Relaxed surfaces of W2GaCr3 (P63/mmc)

Miller indices refer to the conventional cell with roughly a = 4.7 Å, c = 8.1 Å. A slab's termination, or an adsorbate's site, needn't be the most stable one. Unless it was free, the lattice is the bulk crystal's, which may come from another functional.

A (11-20) slab (30 Cr, 10 Ga and 20 W atoms), relaxed in r2SCAN:
60
Lattice="8.0869 0 0 0 8.222 0 0 0 26.49" pbc="T T F"
Cr 6.065 0.271 7.525
Cr 2.022 7.951 7.525
Ga 0 4.111 8.316
Ga 4.043 4.111 8.316
Cr 6.065 2.635 8.584
Cr 2.022 5.587 8.584
W 0.54 1.371 8.658
W 3.503 1.371 8.658
W 4.584 6.851 8.658
W 7.547 6.851 8.658
Cr 6.065 0.739 9.569
Cr 2.022 3.386 9.606
Cr 6.065 4.836 9.606
Cr 2.022 7.483 9.569
Ga 0 0 10.912
Ga 4.043 0 10.912
Cr 2.022 1.471 10.891
W 4.576 2.77 10.862
W 7.554 2.77 10.862
W 0.532 5.452 10.862
W 3.511 5.452 10.862
Cr 6.065 6.751 10.891
Cr 2.022 3.411 11.978
Cr 6.065 4.811 11.978
Cr 6.065 0.718 12.152
Cr 2.022 7.504 12.152
W 0.525 1.389 13.245
W 3.518 1.389 13.245
Cr 6.065 2.686 13.245
Ga 0 4.111 13.245
Ga 4.043 4.111 13.245
Cr 2.022 5.536 13.245
W 4.568 6.833 13.245
W 7.562 6.833 13.245
Cr 6.065 0.718 14.338
Cr 2.022 7.504 14.338
Cr 2.022 3.411 14.512
Cr 6.065 4.811 14.512
Ga 0 0 15.578
Ga 4.043 0 15.578
Cr 2.022 1.471 15.599
W 4.576 2.77 15.628
W 7.554 2.77 15.628
W 0.532 5.452 15.628
W 3.511 5.452 15.628
Cr 6.065 6.751 15.599
Cr 6.065 0.739 16.921
Cr 2.022 3.386 16.884
Cr 6.065 4.836 16.884
Cr 2.022 7.483 16.921
W 0.54 1.371 17.832
W 3.503 1.371 17.832
W 4.584 6.851 17.832
W 7.547 6.851 17.832
Cr 6.065 2.635 17.906
Cr 2.022 5.587 17.906
Ga 0 4.111 18.174
Ga 4.043 4.111 18.174
Cr 6.065 0.271 18.965
Cr 2.022 7.951 18.965

A (10-10) slab (36 Cr, 12 Ga and 24 W atoms), relaxed in r2SCAN:
72
Lattice="8.0869 0 0 0 9.4939 0 0 0 27.073" pbc="T T F"
Ga 0.048 4.737 7.459
Ga 3.995 9.484 7.459
Cr 6.041 3.418 8.107
Cr 6.089 8.165 8.107
Cr 6.224 1.013 8.259
Cr 5.906 5.76 8.259
Cr 2.208 4.725 8.724
Cr 1.835 9.472 8.724
W 3.54 2.299 8.887
W 0.516 2.459 8.876
W 0.503 7.046 8.887
W 3.527 7.206 8.876
Cr 6.058 2.353 9.977
Cr 6.072 7.1 9.977
W 4.562 4.738 10.099
W 7.569 9.485 10.099
W 7.566 4.742 10.162
W 4.565 9.489 10.162
Cr 2.03 1.156 10.666
Cr 2.028 3.611 10.702
Cr 2.014 5.903 10.666
Cr 2.015 8.358 10.702
Ga 4.052 2.376 11.519
Ga 8.084 2.353 11.503
Ga 4.047 7.1 11.503
Ga 8.078 7.123 11.519
Cr 6.063 1.109 12.214
Cr 6.071 3.628 12.205
Cr 6.067 5.856 12.214
Cr 6.059 8.375 12.205
W 0.553 -0.001 12.82
W 0.539 4.733 12.836
W 3.49 4.746 12.82
W 3.504 9.48 12.836
Cr 2.023 2.365 12.92
Cr 2.02 7.112 12.92
Cr 6.067 0.009 14.153
W 7.547 2.387 14.237
Cr 6.064 4.756 14.153
W 4.583 7.134 14.237
W 4.597 2.374 14.253
W 7.534 7.121 14.253
Cr 2.02 1.264 14.859
Cr 2.015 3.493 14.868
Cr 2.024 6.011 14.859
Cr 2.028 8.24 14.868
Ga 4.04 0.021 15.57
Ga 4.035 4.744 15.554
Ga 0.003 4.768 15.57
Ga 0.009 9.491 15.554
Cr 6.073 1.217 16.407
Cr 6.059 3.509 16.371
Cr 6.057 5.964 16.407
Cr 6.071 8.256 16.371
W 0.521 2.378 16.911
W 3.522 7.125 16.911
W 3.525 2.382 16.974
W 0.518 7.129 16.974
Cr 2.015 0.021 17.096
Cr 2.029 4.768 17.096
W 7.583 0.075 18.186
W 7.571 4.662 18.197
W 4.547 4.822 18.186
W 4.559 9.409 18.197
Cr 5.879 2.396 18.349
Cr 6.251 7.143 18.349
Cr 2.18 1.361 18.814
Cr 1.863 6.108 18.814
Cr 2.046 3.703 18.966
Cr 1.997 8.449 18.966
Ga 8.039 2.383 19.614
Ga 4.092 7.13 19.614

A (11-22) slab (36 Cr, 12 Ga and 24 W atoms), relaxed in r2SCAN:
72
Lattice="8.222 0 0 0 9.3772 0 0 0 27.0214" pbc="T T F"
Cr 2.562 0.365 7.586
Ga 4.104 2.353 8.107
Ga 0.065 6.897 8.177
W 6.76 1.885 8.428
W 5.597 6.568 8.426
Cr 4.708 9.255 8.38
Cr 0.797 9.37 8.351
Cr 7.8 4.459 8.454
Cr 3.052 4.706 8.482
W 1.397 2.624 8.785
W 2.785 7.47 8.844
Cr 5.54 4.083 9.256
Cr 6.783 8.722 9.266
W 2.769 0.679 10.217
W 1.386 5.302 10.179
Cr 7.506 3.485 10.345
Cr 3.413 3.41 10.386
Cr 0.683 8.046 10.426
Cr 4.85 8.181 10.372
Ga 8.217 1.039 10.49
Ga 4.129 5.754 10.485
W 5.473 1.563 10.692
W 6.851 6.244 10.702
Cr 1.44 2.835 11.463
Cr 2.674 7.537 11.468
W 5.476 4.09 12.202
W 6.852 8.779 12.212
Cr 3.399 2.267 12.437
Cr 0.722 6.943 12.443
Ga 8.212 4.56 12.48
Cr 4.836 6.891 12.55
Ga 4.124 9.262 12.493
Cr 7.502 2.189 12.553
W 1.378 0.328 12.769
W 2.729 5.023 12.772
Cr 5.54 1.635 13.51
Cr 6.793 6.305 13.511
W 1.382 2.918 14.249
W 2.733 7.613 14.253
Cr 7.497 1.05 14.472
Ga 4.121 3.38 14.541
Cr 4.831 5.751 14.469
Ga 8.209 8.056 14.528
Cr 3.389 0.998 14.578
Cr 0.712 5.673 14.585
W 6.857 3.851 14.82
W 5.481 8.539 14.809
Cr 1.437 0.403 15.553
Cr 2.671 5.106 15.559
W 5.482 1.697 16.319
W 6.86 6.377 16.33
Ga 8.204 2.187 16.536
Ga 4.116 6.902 16.532
Cr 0.698 4.53 16.636
Cr 7.483 9.137 16.65
Cr 3.428 9.272 16.595
Cr 4.827 4.455 16.677
W 2.725 2.639 16.842
W 1.342 7.262 16.804
Cr 6.793 3.857 17.765
Cr 5.55 8.596 17.755
W 1.326 0.471 18.177
W 2.714 5.316 18.237
Cr 1.059 3.234 18.539
W 6.736 1.373 18.596
Cr 4.533 3.481 18.567
W 5.573 6.056 18.594
Cr 7.625 8.063 18.641
Cr 3.314 7.948 18.67
Ga 4.046 1.044 18.844
Ga 0.007 5.588 18.915
Cr 1.549 7.576 19.436

A (0001) slab (24 Cr, 8 Ga and 16 W atoms), relaxed in r2SCAN:
48
Lattice="4.747 0 0 0 8.222 0 0 0 30.9138" pbc="T T F"
Ga 0 0 7.273
W 2.373 1.276 8.226
W 0 5.603 8.23
Cr 0 1.455 9.367
Cr 1.169 3.439 9.352
Cr 3.578 3.439 9.352
Cr 2.373 5.45 9.377
Cr 1.217 7.496 9.401
Cr 3.53 7.496 9.401
W 2.373 1.369 10.887
W 0 5.477 10.919
Ga 0 0.011 11.416
Ga 2.373 4.1 11.421
W 0 2.748 11.915
W 2.373 6.845 11.906
Cr 1.249 0.721 13.434
Cr 3.498 0.721 13.434
Cr 2.373 2.673 13.442
Cr 1.129 4.827 13.444
Cr 3.618 4.827 13.444
Cr 0 6.78 13.438
W 0 2.739 14.925
W 2.373 6.856 14.92
Ga 2.373 4.112 15.462
Ga 0 8.221 15.451
W 2.373 1.372 15.989
W 0 5.477 15.994
Cr 0 1.438 17.472
Cr 1.124 3.39 17.479
Cr 3.623 3.39 17.479
Cr 2.373 5.553 17.476
Cr 1.245 7.505 17.47
Cr 3.502 7.505 17.47
W 2.373 1.363 18.999
W 0 5.488 19.008
Ga 0 0.011 19.493
Ga 2.373 4.1 19.498
W 0 2.742 20.027
W 2.373 6.856 19.995
Cr 2.373 2.656 21.546
Cr 1.156 4.837 21.513
Cr 3.591 4.837 21.513
Cr 0 6.883 21.537
Cr 1.205 0.672 21.562
Cr 3.542 0.672 21.562
W 0 2.835 22.688
W 2.373 6.73 22.684
Ga 2.373 4.111 23.641

A (11-21) slab (30 Cr, 10 Ga and 20 W atoms), relaxed in r2SCAN with the first 21 atoms held:
60
Lattice="8.222 0 0 4.111 8.428 0 0 0 26.0708" pbc="T T F"
W 2.741 2.033 11.149
Ga 8.222 2.543 11.299
W 5.481 3.053 11.449
Cr 4.83 0.285 11.812
Cr 0.719 0.252 11.925
Cr 9.66 4.483 11.869
W 5.481 5.913 12.288
Ga 8.222 6.423 12.438
W 10.963 6.933 12.588
Cr 3.392 4.165 12.951
Cr 6.784 8.363 13.007
Cr 7.503 4.132 13.064
W 6.852 1.364 13.427
Ga 4.111 1.875 13.577
W 1.37 2.385 13.726
Cr 5.549 3.814 14.146
Cr 4.83 8.045 14.09
Cr 8.941 8.012 14.202
W 9.592 5.244 14.566
Ga 4.111 5.754 14.715
W 6.852 6.265 14.865
Cr 8.539 1.95 7.583
Ga 8.32 7.639 7.779
W 5.637 7.392 8.059
W 10.98 8.393 8.289
Cr 2.631 1.177 8.412
Cr 7.685 5.278 8.499
Cr 3.06 5.544 8.532
Ga 4.116 3.216 8.773
W 6.808 2.736 9.023
W 9.611 3.658 9.256
Cr 5.556 5.161 9.422
Cr 4.799 0.936 9.522
Cr 0.747 0.975 9.466
W 9.619 6.572 10.019
Ga 4.131 7.071 10.21
W 6.871 7.592 10.319
Cr 7.511 4.861 10.619
Cr 6.768 0.607 10.735
Cr 3.411 4.778 10.704
Cr 7.525 3.543 15.264
Cr 10.871 7.689 15.288
Cr 3.388 3.446 15.388
W 2.767 0.704 15.707
Ga 8.215 1.236 15.792
W 5.457 1.707 15.983
Cr 4.815 7.324 16.537
Cr 8.955 7.365 16.485
Cr 9.681 3.154 16.552
W 5.476 4.61 16.813
W 10.921 5.56 16.973
Ga 8.225 5.102 17.215
Cr 7.394 2.721 17.62
Cr 3.492 2.924 17.592
Cr 6.703 7.087 17.554
W 6.848 0.007 17.781
W 1.492 0.884 17.945
Ga 4.149 0.518 18.335
Cr 5.665 2.544 18.434
Cr 4.467 6.325 18.433

A (10-11) slab (18 Cr, 6 Ga and 12 W atoms), relaxed in r2SCAN with the first 12 atoms held:
36
Lattice="4.747 0 0 2.3735 9.0718 0 0 0 25.1574" pbc="T T F"
Cr 1.128 3.218 11.035
Cr 3.619 3.218 11.035
Ga 2.373 5.346 11.31
Cr 3.619 7.474 11.585
Cr 5.875 7.474 11.585
W 2.373 0.974 12.162
Cr 4.747 2.332 12.776
W 4.747 5.199 12.772
Ga 2.373 8.95 13.142
W 2.373 3.63 13.512
Cr 2.373 6.496 13.508
W 4.747 7.855 14.123
Cr 3.691 4.92 7.51
Cr 5.803 4.92 7.51
Ga 4.747 7.206 7.504
Cr 0.953 0.235 8.018
Cr 3.794 0.235 8.018
W 4.747 2.818 8.668
Cr 2.373 4.249 9.071
W 2.373 7.058 9.103
Ga 2.373 1.772 9.388
Cr 4.747 8.354 9.823
W 4.747 5.566 9.86
W 4.747 0.658 10.527
Cr 1.238 1.324 14.736
Cr 3.509 1.324 14.736
Ga 4.747 3.495 14.908
Cr 3.554 5.623 15.249
Cr 5.94 5.623 15.249
W 2.373 8.148 15.804
W 2.373 3.302 16.371
Cr 2.373 0.576 16.522
W 4.747 1.847 16.945
Ga 4.747 7.186 17.012
Cr 4.747 4.554 17.129
W 2.373 5.812 17.372

A (21-30) slab (42 Cr, 14 Ga and 28 W atoms), relaxed in r2SCAN:
84
Lattice="8.0869 0 0 0 12.5593 0 0 0 25.0987" pbc="T T F"
Cr 6.065 4.892 7.641
Ga 0.019 8.811 7.687
Ga 4.024 8.811 7.687
Cr 2.022 10.405 7.715
W 4.598 11.416 7.712
W 7.533 11.416 7.712
Cr 2.022 4.394 7.795
Cr 6.065 1.866 8.101
Cr 6.065 7.482 8.241
Cr 2.022 12.259 8.279
W 0.524 6.308 8.597
W 3.52 6.308 8.597
Cr 6.065 9.797 8.819
W 4.55 3.633 9.047
W 7.58 3.633 9.047
Cr 2.022 2.449 9.14
Ga 0.034 0.947 9.244
Ga 4.01 0.947 9.244
Cr 2.022 8.465 9.184
Cr 6.065 5.828 9.565
Cr 6.065 12.077 9.631
Cr 2.022 4.47 9.926
W 0.498 10.721 9.969
W 3.546 10.721 9.969
Cr 6.065 1.826 10.427
W 4.583 8.075 10.494
W 7.547 8.075 10.494
Cr 2.022 0.403 10.71
Cr 2.022 6.81 10.752
Ga 4.061 5.404 11.067
Ga 8.07 5.404 11.067
Cr 6.065 10.334 11.169
Cr 6.065 3.973 11.34
W 0.519 2.665 11.498
W 3.525 2.665 11.498
Cr 2.022 8.919 11.465
W 4.58 12.554 11.978
W 7.55 12.554 11.978
Cr 6.065 6.353 12.173
Cr 2.022 11.268 12.251
Cr 2.022 4.922 12.411
Ga 0 9.868 12.549
Ga 4.043 9.868 12.549
Cr 6.065 2.254 12.688
Cr 6.065 8.468 12.848
Cr 2.022 0.824 12.925
W 0.537 7.182 13.121
W 3.506 7.182 13.121
W 4.562 4.511 13.601
W 7.568 4.511 13.601
Cr 6.065 10.817 13.634
Cr 2.022 3.204 13.759
Cr 2.022 9.402 13.93
Ga 0.017 1.773 14.032
Ga 4.026 1.773 14.032
Cr 6.065 0.366 14.347
Cr 6.065 6.774 14.388
W 0.539 11.661 14.605
W 3.504 11.661 14.605
Cr 2.022 5.351 14.672
W 4.541 9.015 15.13
W 7.589 9.015 15.13
Cr 6.065 2.707 15.173
Cr 2.022 1.348 15.533
Cr 2.022 7.659 15.468
Ga 4.077 6.23 15.855
Ga 8.053 6.23 15.855
Cr 6.065 11.271 15.915
Cr 6.065 4.728 15.959
W 0.506 3.544 16.052
W 3.537 3.544 16.052
Cr 2.022 9.939 16.28
W 4.567 0.869 16.501
W 7.563 0.869 16.501
Cr 6.065 7.477 16.82
Cr 2.022 12.254 16.858
Cr 2.022 5.311 16.997
Cr 6.065 2.783 17.304
W 0.554 8.32 17.387
W 3.489 8.32 17.387
Cr 6.065 9.331 17.384
Ga 4.062 10.925 17.412
Ga 8.068 10.925 17.412
Cr 2.022 2.285 17.458

A (20-21) slab (36 Cr, 12 Ga and 24 W atoms), relaxed in r2SCAN with the first 26 atoms held:
72
Lattice="4.747 0 0 2.3735 16.6881 0 0 0 26.2299" pbc="T T F"
W 4.747 6.647 10.891
Ga 2.373 2.906 11.354
W 2.373 15.853 11.817
W 4.747 11.597 12.149
Cr 3.619 8.962 12.152
Cr 5.875 8.962 12.152
Cr 2.373 0.592 12.25
Ga 2.373 6.825 12.35
Cr 1.128 4.688 12.549
Cr 3.619 4.688 12.549
Cr 2.373 13.057 12.451
W 4.747 2.053 12.551
W 4.747 14.485 12.883
Ga 2.373 10.744 13.346
W 4.747 7.003 13.809
Cr 1.245 0.111 14.144
Cr 3.502 0.111 14.144
W 2.373 2.746 14.141
Cr 2.373 8.43 14.242
Ga 2.373 14.663 14.343
Cr 4.747 4.207 14.443
W 4.747 9.891 14.544
Cr 3.619 12.526 14.541
Cr 5.875 12.526 14.541
W 2.373 5.634 14.876
Ga 4.747 1.893 15.339
Ga 4.747 3.705 7.396
W 2.373 0.132 8.067
Cr 4.747 1.402 8.14
Ga 4.747 7.78 8.227
Cr 1.442 9.942 8.293
Cr 3.305 9.942 8.293
Cr 4.747 14.192 8.415
W 2.373 12.812 8.464
W 2.373 3.006 8.643
Cr 1.179 5.587 8.626
Cr 3.568 5.587 8.626
W 2.373 15.535 8.954
Ga 4.747 11.788 9.197
W 2.373 7.987 9.821
Cr 1.139 1.129 10.134
Cr 3.608 1.129 10.134
W 4.747 3.722 10.193
Cr 4.747 9.432 10.239
Cr 2.373 5.205 10.411
Ga 4.747 15.665 10.417
W 2.373 10.953 10.617
Cr 3.54 13.533 10.557
Cr 5.954 13.533 10.557
W 4.747 14.842 15.814
Cr 1.207 7.947 16.144
Cr 3.54 7.947 16.144
W 2.373 10.535 16.086
Ga 4.747 5.816 16.278
Cr 2.373 16.253 16.284
Cr 4.747 12.062 16.472
W 2.373 1.073 16.576
Cr 1.244 3.671 16.55
Cr 3.502 3.671 16.55
W 2.373 13.52 16.86
Ga 4.747 9.691 17.517
W 2.373 5.923 17.737
W 4.747 1.809 17.968
Cr 3.573 16 18.081
Cr 5.921 16 18.081
W 2.373 8.62 18.243
Cr 4.747 7.259 18.288
Cr 3.307 11.572 18.39
Cr 6.187 11.572 18.39
Cr 2.373 3.102 18.498
Ga 4.747 13.772 18.46
W 4.747 4.585 18.604

A (10-13) slab (30 Cr, 10 Ga and 20 W atoms), relaxed in r2SCAN with the first 24 atoms held:
60
Lattice="4.747 0 0 2.3735 14.7479 0 0 0 25.4158" pbc="T T F"
W 2.373 8.089 10.67
Cr 3.619 10.597 10.807
Cr 5.875 10.597 10.807
W 4.747 13.161 10.907
W 4.747 0.142 11.045
Ga 4.747 6.652 10.976
Cr 1.128 2.706 11.146
Cr 3.619 2.706 11.146
W 2.373 5.214 11.283
Cr 4.747 8.963 11.878
Ga 2.373 12.307 12.103
Cr 2.373 0.903 12.328
W 4.747 4.651 12.924
Cr 1.245 7.159 13.061
Cr 3.502 7.159 13.061
Ga 2.373 3.214 13.231
W 2.373 9.723 13.162
W 4.747 11.452 13.3
Cr 3.619 14.016 13.4
Cr 5.875 14.016 13.4
W 4.747 1.776 13.537
Cr 2.373 5.525 14.133
Ga 4.747 8.869 14.358
Cr 2.373 12.213 14.583
Cr 2.373 1.565 7.522
Ga 4.747 4.138 7.526
Cr 2.373 7.672 7.953
Ga 2.373 10.106 8.508
Cr 3.492 14.066 8.494
Cr 6.002 14.066 8.494
W 4.747 11.511 8.712
W 4.747 1.765 8.762
W 2.373 3.538 8.934
Cr 1.221 6.107 8.861
Cr 3.526 6.107 8.861
W 4.747 8.664 9.118
Cr 2.373 12.426 9.575
Ga 2.373 0.941 9.866
Cr 4.747 4.346 10.044
W 2.373 1.22 15.124
Cr 1.157 3.725 15.293
Cr 3.59 3.725 15.293
W 4.747 6.277 15.406
W 2.373 7.965 15.512
Ga 2.373 14.577 15.491
Cr 3.549 10.586 15.649
Cr 5.945 10.586 15.649
W 4.747 13.107 15.791
Cr 4.747 2.039 16.584
Ga 2.373 5.423 16.755
Cr 4.747 8.784 16.885
W 2.373 12.498 17.199
Cr 1.398 0.257 17.541
Cr 3.349 0.257 17.541
W 2.373 2.843 17.472
W 4.747 4.403 17.505
W 2.373 9.817 17.737
Cr 1.229 7.315 17.856
Cr 3.518 7.315 17.856
Ga 4.747 11.296 17.972

A (11-23) slab (36 Cr, 12 Ga and 24 W atoms), relaxed in r2SCAN with the first 28 atoms held:
72
Lattice="8.222 0 0 4.111 10.7749 0 0 0 25.0768" pbc="T T F"
Cr 3.392 5.298 10.531
Cr 6.784 10.724 10.487
W 9.592 7.239 10.581
Ga 4.111 7.638 10.933
W 6.852 8.037 11.284
Cr 4.83 9.978 11.334
Cr 9.66 4.552 11.378
Cr 8.941 9.901 11.422
W 6.852 1.067 11.472
Ga 4.111 1.466 11.823
W 1.37 1.865 12.175
Cr 3.392 3.807 12.225
Cr 7.503 3.729 12.313
Cr 10.895 9.155 12.269
W 5.481 5.67 12.363
Ga 8.222 6.069 12.714
W 2.741 6.469 13.066
Cr 8.941 8.41 13.115
Cr 5.549 2.984 13.159
Cr 4.83 8.332 13.203
W 6.852 10.274 13.253
Ga 4.111 10.673 13.605
W 5.481 0.297 13.956
Cr 7.503 2.238 14.006
Cr 3.392 2.161 14.094
W 9.592 4.102 14.144
Cr 6.784 7.587 14.05
Ga 4.111 4.501 14.495
Ga 4.178 10.527 7.366
Cr 0.857 2.213 7.91
W 2.651 0.416 8.001
Cr 4.572 2.216 7.973
Cr 9.796 7.458 8.014
Ga 4.018 4.63 8.063
W 6.736 4.184 8.216
Cr 6.81 1.509 8.63
Cr 3.33 7.019 8.641
Cr 7.56 6.811 8.662
W 9.525 4.964 8.772
W 5.548 8.85 9.022
Ga 8.266 9.203 8.989
Cr 4.853 0.791 9.519
Cr 5.555 6.142 9.488
Cr 0.682 0.753 9.618
W 10.974 9.615 9.557
W 2.734 2.709 9.7
Ga 8.185 3.023 10.083
W 5.465 3.437 10.38
Cr 7.485 5.416 10.433
W 6.878 4.884 14.82
Cr 1.397 1.415 14.935
Cr 8.957 6.719 14.983
Cr 4.781 6.84 14.956
W 10.966 8.691 15.015
Ga 8.228 9.146 15.323
W 5.473 9.443 15.73
Cr 7.453 0.559 15.887
Cr 3.517 0.681 15.919
W 5.493 2.554 15.851
Cr 2.65 5.976 15.948
W 2.703 3.262 16.382
Ga 8.215 2.897 16.491
Cr 8.878 5.339 16.747
W 6.884 7.207 16.659
Cr 4.881 5.141 16.764
Cr 9.622 10.594 16.803
W 9.64 7.943 17.24
W 1.652 0.762 17.266
Cr 6.657 4.682 17.387
Ga 4.148 7.557 17.356
Cr 11.554 9.935 17.483
Cr 7.641 9.477 17.669

A (20-21) slab (72 Cr, 24 Ga and 48 W atoms), relaxed in r2SCAN:
144
Lattice="4.747 0 0 0 33.3761 0 0 0 26.6929" pbc="T T F"
Ga 0 3.685 7.389
W 2.373 0.11 8.125
W 0 16.914 8.125
Cr 0 1.393 8.177
Ga 0 7.812 8.166
Cr 1.445 9.998 8.247
Cr 3.302 9.998 8.247
Cr 2.373 18.396 8.219
Ga 2.373 24.411 8.195
Cr 0.933 26.623 8.288
Cr 3.814 26.623 8.288
Cr 0 14.268 8.429
W 2.373 12.905 8.458
W 0 29.508 8.506
Cr 2.373 30.886 8.474
Cr 1.171 5.597 8.577
Cr 3.576 5.597 8.577
Cr 1.202 22.176 8.583
Cr 3.545 22.176 8.583
W 2.373 2.982 8.653
W 0 19.682 8.738
W 2.373 15.582 8.994
W 0 32.212 9.025
Ga 0 11.845 9.171
Ga 2.373 28.478 9.222
W 2.373 8.013 9.748
W 0 24.652 9.783
W 2.373 20.415 10.113
Cr 1.14 1.119 10.172
Cr 3.607 1.119 10.172
W 0 3.723 10.176
Cr 0 9.471 10.174
Cr 1.244 17.827 10.172
Cr 3.503 17.827 10.172
Cr 2.373 26.11 10.192
Cr 2.373 5.199 10.355
Cr 0 21.922 10.377
Ga 0 15.691 10.466
Ga 2.373 32.347 10.497
W 2.373 10.986 10.588
Cr 1.206 13.565 10.574
Cr 3.541 13.565 10.574
W 0 27.631 10.62
Cr 1.165 30.211 10.617
Cr 3.582 30.211 10.617
W 0 6.675 10.803
W 2.373 23.343 10.837
Ga 2.373 2.908 11.374
Ga 0 19.609 11.392
W 2.373 15.861 11.869
W 0 32.539 11.903
Cr 1.131 8.99 12.072
Cr 3.616 8.99 12.072
W 0 11.609 12.128
Cr 1.247 25.65 12.104
Cr 3.5 25.65 12.104
W 2.373 28.269 12.173
Cr 2.373 0.61 12.315
Ga 2.373 6.841 12.259
Cr 0 17.304 12.301
Ga 0 23.515 12.308
W 0 2.043 12.549
Cr 1.119 4.712 12.502
Cr 3.628 4.712 12.502
Cr 2.373 13.08 12.469
W 2.373 18.739 12.549
Cr 1.263 21.392 12.52
Cr 3.484 21.392 12.52
Cr 0 29.746 12.518
W 0 14.476 12.935
W 2.373 31.145 12.965
Ga 2.373 10.759 13.331
Ga 0 27.417 13.362
W 0 7.03 13.728
W 2.373 23.699 13.758
W 2.373 2.757 14.144
W 0 19.437 14.144
Cr 1.254 0.088 14.191
Cr 3.493 0.088 14.191
Cr 2.373 8.429 14.175
Cr 1.111 16.783 14.172
Cr 3.636 16.783 14.172
Cr 0 25.096 14.224
Cr 0 4.19 14.378
Ga 2.373 14.661 14.385
Cr 2.373 20.872 14.391
Ga 0 31.334 14.434
W 0 9.906 14.52
Cr 1.127 12.525 14.589
Cr 3.62 12.525 14.589
W 2.373 26.567 14.565
Cr 1.242 29.186 14.621
Cr 3.505 29.186 14.621
W 2.373 5.637 14.79
W 0 22.315 14.823
Ga 0 1.891 15.319
Ga 2.373 18.566 15.301
W 0 14.832 15.856
W 2.373 31.501 15.89
Cr 1.209 7.964 16.076
Cr 3.538 7.964 16.076
W 2.373 10.545 16.073
Cr 1.167 24.611 16.118
Cr 3.58 24.611 16.118
W 0 27.19 16.105
Ga 0 5.829 16.196
Ga 2.373 22.485 16.227
Cr 2.373 16.254 16.316
Cr 0 32.976 16.338
W 2.373 1.076 16.517
Cr 1.233 3.681 16.521
Cr 3.514 3.681 16.521
Cr 0 12.066 16.501
Cr 1.13 20.349 16.521
Cr 3.617 20.349 16.521
Cr 2.373 28.705 16.518
W 0 17.76 16.58
W 2.373 13.524 16.91
W 0 30.162 16.945
Ga 0 9.697 17.471
Ga 2.373 26.331 17.521
W 2.373 5.964 17.668
W 0 22.594 17.698
W 0 1.818 18.039
W 2.373 18.494 17.954
Cr 1.171 16 18.11
Cr 3.576 16 18.11
Cr 1.203 32.578 18.116
Cr 3.544 32.578 18.116
Cr 0 7.29 18.218
W 2.373 8.668 18.187
W 0 25.27 18.235
Cr 2.373 23.908 18.264
Cr 1.44 11.553 18.404
Cr 3.307 11.553 18.404
Cr 0.929 28.177 18.446
Cr 3.818 28.177 18.446
Cr 2.373 3.407 18.516
Ga 0 13.765 18.498
Cr 0 19.78 18.474
Ga 2.373 30.364 18.527
W 0 4.69 18.568
W 2.373 21.261 18.567
Ga 2.373 1.115 19.304
